Relaxed structures from a DFT study of these cases:
- an O vacancy near the interface of amorphous Al2O3 on amorphous SiO2
- an O vacancy with added 2 H near the interface of amorphous Al2O3 on amorphous SiO2

They can include metastable forms and reference structures, such as a clean host or a free molecule. Learned potentials proposed many of the starting structures, and made any amorphous part.

A periodic cell (Al52HO148Si35, charge -1), relaxed in r2SCAN:
236
Lattice="11 0 0 0 11 0 0 0 24.3453" pbc="T T T"
Al 2.42 8.337 0.067
Al 5.307 0.97 0.18
Al 2.496 2.927 0.205
O 2.87 6.298 0.213
Si 7.138 7.385 0.247
O 1.07 1.926 0.367
Si 8.899 5.111 0.42
O 4.236 8.61 0.362
O 4.054 2.155 0.584
Al 5.984 4.781 0.605
O 2.473 10.217 0.587
Al 0.993 0.168 0.701
Al 10.519 2.773 0.807
O 9.361 1.553 1.05
O 7.641 4.315 1.149
O 6.074 6.512 1.171
Al 9.846 7.71 1.288
O 8.094 8.274 1.255
O 9.543 5.976 1.668
O 1.888 7.942 1.716
Al 3.903 9.887 1.669
O 5.131 0.146 1.768
O 2.605 3.74 1.818
Al 2.377 6.238 1.967
O 5.418 4.095 2.105
Al 4.124 2.965 2.267
O 10.929 3.536 2.335
O 0.67 10.821 2.418
Al 8.476 1.252 2.469
O 10.525 8.531 2.617
Al 7.398 9.082 2.829
O 7.484 10.821 2.76
Al 5.44 6.764 2.912
O 5.762 8.474 2.878
Al 1.275 9.147 2.89
Al 7.119 4.08 3.009
Al 10.324 5.089 3.037
O 1.176 5.522 3.032
O 7.061 2.244 3.083
O 3.705 6.39 3.184
O 3.07 9.837 3.212
Al 5.911 0.834 3.29
Al 1.447 3.668 3.314
O 4.396 1.945 3.668
O 8.773 4.215 3.733
Al 0.318 0.805 3.834
O 9.65 1.426 3.778
O 1.622 1.969 3.925
O 6.42 5.619 3.906
O 8.376 8.376 4.067
O 10.057 6.293 4.261
O 2.808 4.022 4.444
Al 10.208 8.015 4.365
O 1.03 8.44 4.504
Al 3.821 10.306 4.734
O 5.527 10.828 4.734
Al 3.052 5.717 4.795
Al 3.136 2.283 5.044
Al 9.455 2.655 5.046
O 10.921 3.684 5.12
O 0.215 10.771 5.258
Al 9.164 5.272 5.398
O 3.625 8.8 5.643
O 2.899 0.5 5.65
O 4.451 5.7 5.806
Al 6.251 5.968 5.758
Al 7.943 8.264 5.799
O 7.995 6.418 6.029
Al 1.938 8.295 5.963
O 8.047 10.13 5.954
O 8.472 3.727 6.098
O 2.039 6.556 6.121
O 6.132 7.781 6.098
Al 6.556 0.045 6.243
O 9.831 8.265 6.189
O 9.831 1.548 6.399
Al 9.66 10.764 6.449
Al 1.386 0.11 6.611
O 6.645 1.693 6.588
O 3.594 2.959 6.692
O 10.347 5.543 6.738
Al 10.997 3.944 6.901
Al 4.809 8.575 6.914
O 6.149 4.6 7.008
Al 7.195 3.193 7.149
Al 4.39 4.547 7.267
O 1.753 9.434 7.338
O 5.785 9.977 7.372
H 0.015 10.703 7.549
O 1.311 1.577 7.63
O 1.564 4.243 7.606
Al 9.856 6.99 7.604
Al 1.854 5.943 7.844
O 9.093 0.145 8.213
Al 10.468 1.407 8.233
Al 2.522 2.82 8.206
O 10.157 3.202 8.326
O 3.568 5.871 8.332
O 0.495 7.007 8.456
O 8.768 8.225 8.505
O 4.017 8.801 8.536
O 8.763 5.778 8.74
O 7.407 3.342 8.96
O 4.301 3.636 8.987
Al 2.426 9.392 9.002
Al 5.635 9.559 9.115
Al 9.019 4.122 9.302
Al 8.752 9.816 9.256
Al 7.765 7.062 9.376
O 6.145 7.763 9.532
O 5.02 0.173 9.734
Al 5.876 3.634 9.846
O 7.154 10.094 9.832
O 1.97 2.763 9.919
O 2.397 10.868 9.969
O 10.85 1.102 10.084
Al 3.748 5.305 10.115
O 1.756 5.459 10.141
Al 0.689 6.897 10.224
O 1.913 8.213 10.305
O 5.629 5.239 10.473
Al 6.617 0.616 10.633
O 9.707 9.893 10.692
Al 1.559 1.277 10.762
O 8.275 1.171 10.947
O 9.729 4.188 10.891
Si 9.697 0.435 11.11
O 5.939 2.415 11.146
O 4.005 6.844 11.117
O 7.804 6.798 11.113
Al 3.974 10.863 11.113
Al 5.872 6.927 11.196
O 10.356 7.268 11.209
Al 1.521 3.983 11.251
Si 2.951 7.974 11.607
O 3.31 4.154 11.701
O 3.717 9.316 11.835
O 5.684 10.983 12.031
O 3.035 0.981 12.1
Si 9.066 7.108 12.137
O 0.928 2.411 12.152
O 7.562 4.017 12.324
Si 9.148 4.319 12.394
O 10.23 0.629 12.634
Si 6.417 2.973 12.648
O 0.897 4.992 12.578
O 2.027 7.403 12.789
O 6.019 7.753 12.763
O 9.245 5.786 13.053
O 8.579 8.294 13.129
Si 10.777 2.022 13.264
Si 3.667 4.024 13.297
O 9.729 3.214 13.391
O 5.268 3.843 13.387
Si 6.033 0.272 13.573
O 6.837 1.699 13.569
Si 1.633 6.007 13.555
Si 3.198 1.113 13.729
Si 7.072 8.421 13.774
O 3.043 2.698 14.026
O 3.044 5.314 14.065
O 6.841 10.015 14.139
O 4.608 0.547 14.287
O 2.099 0.19 14.464
O 0.122 1.736 14.815
O 0.663 6.428 14.763
O 7.037 7.713 15.238
Si 1.014 0.638 15.578
O 0.189 10.391 16.149
Si 10.971 6.531 16.197
O 10.314 7.996 16.436
O 9.803 5.43 16.457
O 1.779 1.327 16.801
Si 6.858 7.827 16.831
O 5.391 7.275 17.241
O 1.129 6.308 17.294
Si 10.661 9.342 17.258
O 7.077 9.405 17.288
O 8.138 1.178 17.608
O 7.79 6.718 17.558
O 1.689 3.762 17.657
Si 8.841 5.517 17.768
O 3.199 8.317 17.922
O 8.195 4.008 17.974
Si 1.838 2.233 18.11
O 9.421 9.963 18.068
Si 7.939 10.575 18.071
Si 1.843 5.249 18.259
O 3.405 5.685 18.282
Si 4.211 7.104 18.297
O 0.705 8.984 18.424
Si 8 2.509 18.601
O 3.269 2.005 18.839
O 9.737 6.069 19.011
Si 2.193 8.985 18.988
O 0.714 1.743 19.193
O 6.512 2.279 19.242
O 2.612 10.505 19.232
O 7.244 10.745 19.537
O 1.1 5.226 19.71
Si 3.301 0.783 19.907
O 9.038 2.398 19.863
O 4.707 7.255 19.85
O 4.804 0.415 20.226
Si 6.317 0.936 20.157
Si 10.658 5.718 20.303
O 2.326 8.108 20.348
Si 0.76 1.381 20.791
O 9.704 4.669 21.071
Si 3.655 7.509 21.071
O 10.913 0.081 21.206
O 2.345 1.202 21.17
Si 9.552 3.102 21.248
O 10.984 6.788 21.435
O 0.047 2.573 21.609
O 6.632 1.283 21.668
O 3.369 6.176 21.928
O 4.31 8.613 22.05
O 9.938 8.945 22.141
O 8.526 2.806 22.452
Si 10.116 10.498 22.514
O 8.676 0.191 22.749
Si 0.022 7.844 22.651
Si 7.699 1.47 22.855
O 1.544 8.303 22.941
O 2.498 4.035 23.259
Si 3.429 5.337 23.312
Si 5.067 9.114 23.36
O 5.119 10.687 23.402
O 6.491 8.337 23.494
O 4.963 4.885 23.604
O 8.019 6.2 23.883
O 10.93 10.552 23.881
O 10.497 7.362 24.101
O 6.832 1.701 24.193
O 10.004 4.152 24.185

A periodic cell (Al52HO148Si35, net moment 1 μB), relaxed in r2SCAN:
236
Lattice="11 0 0 0 11 0 0 0 24.3453" pbc="T T T"
Al 2.383 8.406 0.038
Al 5.348 0.987 0.129
Al 2.498 2.899 0.126
O 2.863 6.334 0.184
Si 7.132 7.414 0.239
O 4.192 8.687 0.349
O 1.045 1.94 0.363
Si 8.898 5.146 0.405
O 4.074 2.154 0.503
Al 5.993 4.812 0.574
O 2.391 10.286 0.593
Al 0.886 0.201 0.757
Al 10.514 2.798 0.837
O 7.645 4.343 1.127
O 9.436 1.528 1.171
O 6.071 6.54 1.166
Al 9.854 7.755 1.234
O 8.095 8.306 1.242
O 9.544 6.031 1.641
Al 3.841 9.986 1.612
O 5.136 0.174 1.731
O 2.631 3.704 1.745
O 1.863 7.991 1.691
Al 2.378 6.305 1.919
O 5.429 4.109 2.069
Al 4.162 2.95 2.174
O 10.91 3.536 2.392
O 0.618 10.843 2.502
Al 8.498 1.265 2.56
O 10.522 8.511 2.612
Al 7.408 9.088 2.825
O 7.49 10.831 2.78
O 1.187 5.528 2.946
Al 5.431 6.771 2.901
O 5.793 8.462 2.938
Al 1.258 9.171 2.892
Al 7.124 4.105 2.991
Al 10.315 5.14 2.989
O 7.073 2.267 3.088
Al 1.514 3.672 3.176
O 3.687 6.425 3.161
O 3.067 9.848 3.181
Al 5.918 0.853 3.252
O 4.411 1.976 3.616
O 8.751 4.379 3.679
Al 0.308 0.867 3.907
O 1.649 1.983 3.869
O 6.359 5.612 3.922
O 9.59 1.358 3.959
O 8.379 8.377 4.082
O 10.158 6.259 4.324
Al 10.197 7.987 4.344
O 2.782 4.045 4.396
O 0.98 8.555 4.543
Al 3.02 5.733 4.747
Al 3.852 10.269 4.687
O 5.538 10.82 4.676
Al 3.148 2.321 4.969
Al 9.111 5.186 5.337
Al 9.413 2.363 5.41
O 10.887 3.292 5.417
O 0.226 10.905 5.446
O 2.981 0.526 5.587
O 3.557 8.797 5.642
O 4.387 5.696 5.813
Al 6.203 5.941 5.754
Al 7.879 8.216 5.794
O 8.373 3.639 6.049
O 7.987 6.388 6.006
O 1.936 6.524 6.038
Al 1.876 8.291 6.008
O 7.971 10.043 6.091
Al 6.506 0.039 6.208
O 6.092 7.733 6.167
O 9.821 8.337 6.186
Al 9.688 10.425 6.442
Al 1.576 0.161 6.572
O 6.541 1.678 6.585
O 9.476 1.231 6.747
O 3.508 2.946 6.668
O 10.27 5.463 6.721
Al 4.739 8.556 6.907
Al 10.981 3.924 7.024
O 6.098 4.587 7.007
Al 7.115 3.164 7.151
Al 4.34 4.507 7.236
O 1.664 9.541 7.347
O 5.624 10.012 7.272
Al 9.778 6.893 7.608
O 1.256 1.462 7.698
O 1.546 4.245 7.686
Al 1.83 5.969 7.802
H 2.906 7.487 7.983
Al 2.506 2.807 8.248
O 10.12 10.476 8.187
Al 10.499 1.313 8.337
O 3.558 5.815 8.342
O 10.123 3.111 8.377
O 0.41 6.935 8.454
O 8.739 8.122 8.518
O 4.013 8.835 8.561
O 8.68 5.692 8.748
O 7.353 3.288 8.958
O 4.251 3.585 8.958
Al 2.391 9.406 9.01
Al 5.733 9.647 9.018
Al 8.938 9.709 9.235
Al 8.973 4.048 9.344
O 7.335 10.416 9.342
Al 7.724 7.003 9.414
O 6.207 7.934 9.627
O 5.06 0.153 9.722
Al 5.82 3.648 9.83
O 1.912 2.739 9.94
O 2.416 10.878 9.968
O 10.823 1.04 10.181
Al 3.697 5.327 10.164
O 1.753 5.466 10.183
Al 0.661 6.88 10.223
O 1.868 8.226 10.303
O 5.595 5.288 10.401
Al 6.667 0.674 10.533
Al 1.569 1.251 10.82
O 9.521 9.874 10.846
O 9.775 4.164 10.892
O 8.291 1.244 10.953
O 5.907 2.421 11.118
O 7.762 6.745 11.145
O 3.986 6.882 11.115
Al 4.016 10.844 11.105
Si 9.647 0.422 11.217
Al 5.843 6.979 11.228
O 10.303 7.255 11.172
Al 1.492 3.966 11.275
Si 2.91 7.996 11.615
O 3.306 4.153 11.689
O 3.674 9.335 11.868
O 5.803 10.927 11.95
O 3.076 0.992 12.072
Si 9.044 7.081 12.145
O 0.93 2.377 12.199
O 7.582 3.999 12.24
Si 9.166 4.299 12.391
Si 6.425 2.981 12.611
O 0.886 4.96 12.609
O 10.189 0.621 12.728
O 1.982 7.388 12.769
O 6.003 7.78 12.791
O 9.254 5.762 13.052
O 8.576 8.263 13.138
Si 10.776 2.016 13.323
O 5.298 3.888 13.339
Si 3.69 4.037 13.288
O 9.715 3.2 13.409
Si 6.085 0.257 13.51
O 6.843 1.707 13.523
Si 1.624 5.996 13.566
Si 3.23 1.114 13.707
Si 7.081 8.425 13.797
O 3.103 2.699 14.013
O 3.056 5.324 14.044
O 6.891 10.028 14.13
O 4.642 0.506 14.195
O 2.117 0.219 14.45
O 0.665 6.427 14.77
O 0.152 1.765 14.865
O 7.047 7.728 15.256
Si 1.052 0.645 15.596
O 0.222 10.39 16.135
Si 10.968 6.536 16.204
O 9.789 5.445 16.444
O 10.323 8.007 16.433
O 1.829 1.31 16.822
Si 6.861 7.845 16.85
O 5.39 7.289 17.231
Si 10.674 9.355 17.25
O 1.126 6.298 17.295
O 7.078 9.422 17.304
O 8.144 1.194 17.603
O 7.791 6.736 17.575
O 1.704 3.752 17.663
Si 8.837 5.527 17.763
O 3.201 8.334 17.912
O 8.192 4.021 17.965
O 9.434 9.986 18.048
Si 1.865 2.228 18.129
Si 7.951 10.594 18.074
Si 1.853 5.245 18.256
O 3.411 5.694 18.27
Si 4.21 7.117 18.286
O 0.711 9.003 18.422
Si 8.004 2.525 18.595
O 3.296 2.012 18.86
O 9.751 6.068 18.997
Si 2.199 8.999 18.984
O 0.742 1.726 19.211
O 6.518 2.292 19.235
O 2.621 10.513 19.258
O 7.277 10.769 19.551
O 1.113 5.223 19.709
O 4.713 7.269 19.838
Si 3.326 0.788 19.925
O 9.049 2.422 19.857
O 4.828 0.405 20.231
Si 6.331 0.953 20.154
Si 10.673 5.729 20.286
O 2.324 8.108 20.333
Si 0.794 1.391 20.815
O 9.723 4.694 21.078
Si 3.654 7.516 21.05
O 2.38 1.222 21.195
Si 9.575 3.124 21.236
O 10.97 0.093 21.286
O 10.996 6.821 21.397
O 0.067 2.596 21.602
O 6.63 1.334 21.665
O 3.36 6.187 21.906
O 4.296 8.62 22.041
O 9.913 8.961 22.132
O 8.556 2.834 22.453
Si 10.107 10.501 22.543
Si 0.016 7.867 22.613
O 8.678 0.221 22.735
Si 7.714 1.505 22.833
O 1.526 8.364 22.909
O 2.487 4.056 23.23
Si 3.419 5.357 23.289
Si 5.05 9.14 23.338
O 5.119 10.713 23.36
O 6.469 8.363 23.499
O 4.952 4.908 23.593
O 8.011 6.231 23.869
O 10.839 10.502 23.966
O 10.509 7.359 24.063
O 6.877 1.719 24.195
O 10.011 4.169 24.214

A periodic cell (Al52HO148Si35, net moment 1 μB), relaxed in r2SCAN:
236
Lattice="11 0 0 0 11 0 0 0 24.3453" pbc="T T T"
Al 2.395 8.45 0.036
Al 5.308 0.995 0.149
Al 2.498 2.952 0.147
O 2.885 6.298 0.199
Si 7.116 7.402 0.157
O 4.217 8.624 0.277
O 1.071 1.967 0.396
Si 8.916 5.159 0.402
O 4.054 2.186 0.538
Al 6.016 4.798 0.56
O 2.493 10.249 0.647
Al 1.014 0.212 0.756
Al 10.523 2.814 0.849
O 9.39 1.588 1.145
O 7.666 4.355 1.139
O 6.081 6.541 1.128
O 8.053 8.342 1.144
Al 9.819 7.786 1.165
O 9.527 6.069 1.643
O 5.133 0.196 1.749
O 1.847 7.973 1.665
Al 4.028 9.809 1.702
O 2.625 3.787 1.764
Al 2.362 6.286 1.913
O 5.438 4.14 2.072
Al 4.15 3.003 2.191
O 10.901 3.58 2.399
Al 8.486 1.301 2.544
O 10.47 8.616 2.506
O 0.664 10.887 2.488
O 5.62 8.584 2.68
Al 7.309 9.149 2.687
Al 5.399 6.819 2.834
Al 1.287 9.202 2.835
O 7.469 10.877 2.756
Al 7.125 4.149 2.991
Al 10.304 5.191 3.007
O 1.163 5.57 2.99
O 7.079 2.308 3.123
Al 1.495 3.72 3.211
O 3.675 6.456 3.16
O 3.07 9.829 3.185
Al 5.894 0.904 3.26
O 4.414 2.044 3.635
O 8.75 4.41 3.712
Al 0.34 0.899 3.893
O 9.611 1.388 3.924
O 1.666 2.031 3.87
O 6.359 5.706 3.887
O 8.2 8.355 3.943
Al 10.113 8.09 4.184
O 10.1 6.358 4.315
O 2.765 4.099 4.43
O 0.94 8.543 4.44
Al 3.793 10.29 4.699
O 5.481 10.842 4.654
Al 3.021 5.789 4.769
Al 3.152 2.371 4.989
Al 9.396 2.479 5.313
O 10.887 3.389 5.362
Al 9.084 5.291 5.356
O 0.264 10.964 5.433
O 2.98 0.575 5.605
O 3.437 8.819 5.636
Al 6.194 6.003 5.734
Al 7.798 8.312 5.693
O 4.399 5.718 5.814
O 9.713 8.707 5.866
O 7.963 6.493 6.016
Al 1.708 8.318 5.983
O 7.854 10.14 6.048
O 8.367 3.718 6.058
O 1.99 6.574 6.128
O 6.02 7.808 6.052
Al 6.389 0.097 6.215
Al 9.607 10.555 6.308
Al 1.585 0.168 6.592
O 6.468 1.74 6.585
H 10.846 8.084 6.594
O 9.466 1.335 6.654
O 3.521 2.992 6.693
O 10.269 5.49 6.738
Al 4.648 8.549 6.862
Al 10.974 3.923 7.006
O 6.117 4.66 7.033
Al 7.105 3.207 7.142
O 5.504 10.034 7.248
Al 4.356 4.562 7.269
O 1.677 9.557 7.394
O 1.252 1.481 7.696
O 1.525 4.231 7.708
Al 1.871 5.933 7.828
Al 9.852 6.694 7.895
O 10.038 10.527 8.073
Al 10.486 1.32 8.283
Al 2.515 2.813 8.256
O 10.12 3.109 8.367
O 3.555 5.865 8.351
O 8.808 8.052 8.484
O 3.986 8.713 8.535
O 0.492 6.818 8.603
O 8.702 5.63 8.846
O 7.351 3.265 8.955
O 4.266 3.615 8.988
Al 2.426 9.368 9.031
Al 5.674 9.585 8.978
Al 8.925 9.693 9.136
O 7.302 10.346 9.273
Al 8.971 3.958 9.397
Al 7.725 6.989 9.421
O 6.219 7.9 9.623
O 5.045 0.083 9.737
Al 5.835 3.619 9.853
O 1.963 2.694 9.957
O 2.434 10.821 10.011
O 10.844 1.006 10.129
Al 3.745 5.307 10.15
O 1.84 5.393 10.269
O 1.932 8.18 10.334
O 5.649 5.267 10.414
Al 0.767 6.803 10.368
Al 6.669 0.601 10.498
O 9.531 9.831 10.745
Al 1.583 1.203 10.809
O 8.303 1.195 10.853
O 9.808 4.103 10.915
Si 9.659 0.375 11.14
O 5.921 2.373 11.122
Al 4.036 10.796 11.148
O 7.801 6.749 11.152
O 4.041 6.845 11.152
Al 5.883 6.949 11.25
O 10.355 7.207 11.22
Al 1.581 3.894 11.325
Si 2.965 7.954 11.65
O 3.38 4.086 11.735
O 3.702 9.299 11.942
O 5.847 10.873 11.948
O 3.112 0.961 12.099
O 0.948 2.304 12.196
O 7.606 3.952 12.218
Si 9.079 7.043 12.169
Si 9.189 4.247 12.405
Si 6.457 2.928 12.611
O 10.172 0.568 12.663
O 0.928 4.875 12.655
O 1.996 7.305 12.753
O 6.048 7.749 12.809
O 9.265 5.71 13.064
O 8.625 8.227 13.163
Si 10.774 1.94 13.297
Si 3.745 3.988 13.331
O 9.726 3.135 13.414
O 5.352 3.822 13.389
Si 6.136 0.215 13.506
O 6.912 1.654 13.502
Si 1.663 5.929 13.597
Si 3.273 1.077 13.732
Si 7.126 8.391 13.815
O 3.135 2.658 14.055
O 3.105 5.282 14.078
O 6.94 9.993 14.14
O 4.7 0.482 14.197
O 2.177 0.172 14.486
O 0.152 1.666 14.831
O 0.696 6.386 14.786
O 7.085 7.692 15.27
Si 1.074 0.594 15.598
O 0.254 10.332 16.13
Si 10.976 6.502 16.211
O 9.791 5.414 16.44
O 10.325 7.97 16.433
O 1.805 1.298 16.828
Si 6.874 7.819 16.859
O 5.396 7.266 17.217
Si 10.68 9.318 17.248
O 1.124 6.277 17.313
O 7.084 9.398 17.308
O 8.156 1.174 17.622
O 7.796 6.709 17.593
O 1.708 3.737 17.676
Si 8.84 5.495 17.762
O 3.205 8.317 17.896
O 8.186 3.994 17.959
O 9.441 9.963 18.036
Si 1.859 2.21 18.137
Si 7.957 10.57 18.078
Si 1.861 5.227 18.272
O 3.418 5.679 18.27
Si 4.216 7.102 18.275
O 0.711 8.976 18.426
Si 8.01 2.506 18.61
O 3.292 1.983 18.861
O 9.761 6.021 18.992
Si 2.203 8.976 18.975
O 0.736 1.718 19.221
O 6.526 2.268 19.253
O 2.632 10.485 19.263
O 7.276 10.738 19.552
O 1.128 5.209 19.729
O 4.727 7.262 19.822
Si 3.326 0.765 19.933
O 9.055 2.436 19.874
Si 6.342 0.926 20.169
O 4.83 0.402 20.255
Si 10.682 5.723 20.29
O 2.324 8.069 20.312
Si 0.788 1.387 20.825
Si 3.671 7.524 21.033
O 9.747 4.702 21.116
O 2.374 1.201 21.198
O 10.95 0.097 21.29
Si 9.577 3.131 21.259
O 10.984 6.869 21.352
O 0.069 2.593 21.62
O 6.676 1.284 21.674
O 3.408 6.216 21.926
O 4.283 8.693 21.965
O 9.911 8.988 22.188
O 8.548 2.847 22.469
Si 0.02 7.872 22.602
Si 10.133 10.527 22.587
O 8.711 0.247 22.835
Si 7.716 1.514 22.871
O 1.53 8.361 22.912
O 2.506 4.06 23.209
Si 3.446 5.358 23.292
Si 5.053 9.139 23.281
O 6.455 8.315 23.386
O 5.154 10.706 23.379
O 4.977 4.887 23.578
O 8.015 6.209 23.838
O 10.504 7.315 24.03
O 10.935 10.54 23.972
O 6.828 1.757 24.197
O 10.039 4.19 24.22

A periodic cell (Al52HO148Si35, charge +1), relaxed in r2SCAN:
236
Lattice="11 0 0 0 11 0 0 0 24.3453" pbc="T T T"
Al 2.371 8.424 0.034
Al 5.36 1.006 0.118
Al 2.493 2.906 0.125
O 2.874 6.354 0.189
Si 7.119 7.416 0.236
O 1.037 1.957 0.387
Si 8.896 5.155 0.408
O 4.175 8.724 0.352
O 4.071 2.159 0.493
Al 5.999 4.815 0.574
O 2.349 10.309 0.614
Al 0.84 0.223 0.787
Al 10.512 2.804 0.876
O 7.65 4.348 1.142
O 6.064 6.544 1.176
Al 9.85 7.77 1.203
O 8.086 8.312 1.235
O 9.475 1.514 1.267
O 9.531 6.049 1.647
Al 3.817 10.032 1.596
O 5.132 0.201 1.734
O 1.861 8.007 1.692
O 2.649 3.711 1.755
Al 2.384 6.329 1.917
O 5.439 4.112 2.075
Al 4.179 2.943 2.155
O 10.91 3.532 2.444
O 0.596 10.873 2.546
Al 8.508 1.253 2.633
O 10.515 8.523 2.588
Al 7.408 9.083 2.817
O 7.485 10.826 2.806
O 1.183 5.543 2.925
Al 5.43 6.77 2.906
Al 1.253 9.201 2.869
Al 7.132 4.1 2.986
Al 10.316 5.156 2.975
O 5.802 8.454 2.973
O 7.082 2.269 3.112
Al 1.536 3.694 3.166
O 3.682 6.437 3.184
O 3.063 9.871 3.177
Al 5.92 0.863 3.253
O 4.417 2.007 3.629
O 8.752 4.391 3.696
Al 0.312 0.916 3.946
O 1.679 1.999 3.865
O 6.37 5.612 3.934
O 9.552 1.293 4.086
O 8.386 8.366 4.079
O 10.172 6.251 4.335
Al 10.197 7.978 4.301
O 2.728 4.085 4.457
O 0.97 8.553 4.515
Al 3.858 10.281 4.674
O 5.537 10.832 4.677
Al 3.02 5.769 4.775
Al 3.158 2.352 4.974
Al 9.107 5.168 5.327
O 10.935 3.07 5.546
O 0.256 10.9 5.487
O 3.005 0.538 5.599
Al 9.409 2.248 5.577
O 3.529 8.819 5.642
Al 6.213 5.938 5.744
O 4.398 5.725 5.822
Al 7.879 8.203 5.781
O 8.021 6.382 6.048
Al 1.849 8.318 5.975
O 8.421 3.608 6.103
O 1.984 6.587 6.149
O 6.106 7.726 6.14
O 7.973 10.023 6.107
Al 6.498 0.018 6.204
O 9.847 8.359 6.165
Al 9.706 10.338 6.378
Al 1.625 0.161 6.583
O 6.627 1.654 6.576
O 3.552 2.954 6.682
O 10.312 5.432 6.688
O 9.504 1.092 6.944
Al 4.73 8.512 6.877
Al 0.03 3.915 7.029
O 6.101 4.594 7.009
Al 7.104 3.169 7.155
O 5.593 9.992 7.249
Al 4.333 4.56 7.255
O 1.645 9.509 7.402
Al 9.752 6.822 7.6
O 1.31 1.426 7.741
O 1.59 4.23 7.69
Al 1.843 5.948 7.879
H 10.964 9.603 8.247
O 10.202 10.207 8.184
Al 2.568 2.806 8.264
O 3.561 5.887 8.34
Al 10.597 1.403 8.385
O 10.168 3.137 8.398
O 0.409 6.958 8.453
O 8.687 8.056 8.49
O 4.01 8.736 8.516
O 8.689 5.65 8.737
O 7.355 3.273 8.958
O 4.252 3.613 8.974
Al 2.482 9.378 9.046
Al 5.687 9.615 8.991
Al 8.82 9.604 9.273
O 7.305 10.424 9.283
Al 8.975 4.02 9.358
Al 7.674 6.924 9.401
O 6.213 7.942 9.644
O 5.038 0.118 9.719
Al 5.83 3.654 9.836
O 1.917 2.709 9.937
O 2.424 10.851 9.983
O 10.829 0.973 10.145
Al 3.72 5.339 10.128
O 1.748 5.451 10.132
Al 0.661 6.867 10.238
O 1.892 8.194 10.29
O 5.634 5.311 10.361
Al 6.647 0.673 10.51
Al 1.6 1.228 10.843
O 9.496 9.846 10.819
O 8.29 1.223 10.901
O 9.795 4.144 10.889
O 5.903 2.409 11.104
O 7.765 6.73 11.138
O 3.997 6.855 11.139
Al 4.041 10.827 11.142
Si 9.631 0.395 11.195
Al 5.85 6.987 11.25
O 10.296 7.256 11.162
Al 1.503 3.953 11.259
Si 2.918 7.969 11.627
O 3.314 4.155 11.663
O 3.687 9.307 11.864
O 5.813 10.925 11.943
O 3.08 0.973 12.083
Si 9.044 7.067 12.145
O 0.921 2.353 12.18
O 7.591 3.983 12.195
Si 9.175 4.282 12.385
Si 6.431 2.978 12.599
O 0.889 4.957 12.575
O 10.184 0.598 12.693
O 1.958 7.377 12.756
O 6.016 7.787 12.801
O 9.258 5.744 13.042
O 8.585 8.253 13.132
Si 10.771 1.989 13.313
O 5.306 3.896 13.31
Si 3.697 4.042 13.267
O 9.71 3.172 13.396
Si 6.104 0.258 13.509
O 6.863 1.707 13.502
Si 1.612 5.982 13.561
Si 3.24 1.115 13.725
Si 7.097 8.425 13.811
O 3.112 2.705 13.993
O 3.056 5.325 14.02
O 6.919 10.034 14.117
O 4.662 0.513 14.187
O 2.137 0.219 14.469
O 0.147 1.73 14.846
O 0.647 6.401 14.757
O 7.061 7.735 15.265
Si 1.053 0.633 15.61
O 0.23 10.371 16.133
Si 10.964 6.524 16.203
O 9.782 5.437 16.436
O 10.326 7.998 16.426
O 1.81 1.319 16.831
Si 6.867 7.85 16.863
O 5.393 7.296 17.23
O 1.134 6.288 17.277
Si 10.675 9.341 17.253
O 7.081 9.428 17.31
O 8.153 1.194 17.611
O 7.795 6.737 17.579
O 1.704 3.75 17.676
Si 8.833 5.521 17.76
O 3.205 8.34 17.917
O 8.183 4.019 17.958
O 9.438 9.981 18.047
Si 1.859 2.228 18.147
Si 7.958 10.596 18.084
Si 1.862 5.248 18.255
O 3.419 5.699 18.264
Si 4.215 7.123 18.288
O 0.711 8.988 18.424
Si 8.003 2.527 18.599
O 3.294 2.006 18.866
O 9.757 6.054 18.987
Si 2.198 8.999 18.989
O 0.739 1.723 19.232
O 6.516 2.29 19.235
O 2.609 10.514 19.269
O 7.287 10.772 19.562
O 1.128 5.242 19.709
O 4.718 7.274 19.84
Si 3.326 0.784 19.934
O 9.048 2.44 19.863
O 4.829 0.396 20.233
Si 6.329 0.954 20.156
Si 10.683 5.74 20.278
O 2.325 8.106 20.337
Si 0.798 1.387 20.836
Si 3.657 7.521 21.049
O 9.752 4.707 21.094
O 2.387 1.226 21.208
Si 9.58 3.139 21.239
O 10.99 0.084 21.326
O 10.99 6.86 21.366
O 0.061 2.589 21.621
O 6.622 1.348 21.668
O 3.366 6.197 21.914
O 4.281 8.634 22.046
O 9.882 8.972 22.162
O 8.548 2.869 22.453
Si 0 7.876 22.602
Si 10.097 10.51 22.567
O 8.683 0.26 22.744
Si 7.71 1.536 22.826
O 1.502 8.386 22.916
O 2.474 4.075 23.245
Si 3.419 5.368 23.294
Si 5.041 9.155 23.336
O 5.124 10.726 23.363
O 6.452 8.363 23.501
O 4.947 4.906 23.603
O 7.993 6.225 23.873
O 10.499 7.325 24.044
O 10.799 10.494 24.011
O 6.886 1.748 24.199
O 10.013 4.166 24.25
